Relaxed point defects in LaOAgSe (P4/nmm)

Each is one defect in a periodic cell, named by the atoms that it adds and removes. Nearby atoms may have rearranged, and its site needn't be the most stable one. Unless it was free, the lattice is the bulk crystal's, which may come from another functional.

As in place of one Se atom (Ag16AsLa16O16Se15, atomic moments summing to 0.7 μB), loosely relaxed in r2SCAN:
64
Lattice="-8.2572 -8.2572 0 8.2572 -8.2572 0 0 -8.2572 9.4224" pbc="T T T"
O -1.023 -15.483 0.001
O -5.163 -7.227 0.004
La 1.033 -15.485 1.207
La -3.097 -11.355 1.194
La 5.162 -11.356 1.197
La 1.035 -11.346 1.185
La -3.102 -7.227 1.206
La 1.037 -7.226 1.177
La 5.172 -7.228 1.209
La 1.034 -3.107 1.18
Se -5.169 -13.42 2.842
Se -1.031 -9.295 2.845
Se 3.088 -9.293 2.842
Se -1.03 -5.16 2.844
Se -1.032 -17.546 2.859
Se -1.034 -13.422 2.858
Se 3.099 -13.42 2.859
Se -5.161 -9.293 2.858
Ag -3.071 -17.52 4.695
Ag -3.069 -13.454 4.698
Ag 5.14 -13.445 4.701
Ag -5.126 -11.374 4.681
Ag 7.215 -11.364 4.682
Ag -1.046 -11.346 4.684
Ag 3.127 -11.341 4.681
Ag -3.121 -9.263 4.701
Ag 1.031 -9.292 4.702
Ag -1.026 -7.227 4.672
Ag 3.107 -7.229 4.675
Ag 1.032 -5.163 4.701
Ag 1.042 -17.538 4.78
Ag -0.939 -15.487 4.762
Ag 3.027 -15.481 4.775
Ag 1.036 -13.428 4.778
Se 1.044 -19.594 6.525
As 1.04 -15.483 6.497
Se -3.089 -11.355 6.546
Se 1.045 -11.372 6.526
Se 5.168 -11.353 6.544
Se 1.041 -7.225 6.534
Se -3.129 -15.489 6.556
Se 5.225 -15.483 6.558
La -1.028 -21.679 8.211
La -5.152 -17.542 8.212
La -1.046 -17.545 8.21
La 3.122 -17.54 8.204
La -5.15 -13.427 8.21
La -1.043 -13.426 8.21
La 3.122 -13.426 8.207
La -1.029 -9.287 8.213
O 1.036 -21.674 9.412
O -1.027 -19.613 9.41
O 3.105 -19.612 9.407
O -3.103 -17.545 9.417
O 1.036 -17.546 9.391
O 5.17 -17.546 9.416
O -1.038 -15.486 9.419
O 3.117 -15.485 9.417
O -3.101 -13.421 9.416
O 1.037 -13.421 9.392
O 5.172 -13.422 9.416
O -1.029 -11.357 9.409
O 3.104 -11.356 9.407
O 1.035 -9.291 9.411
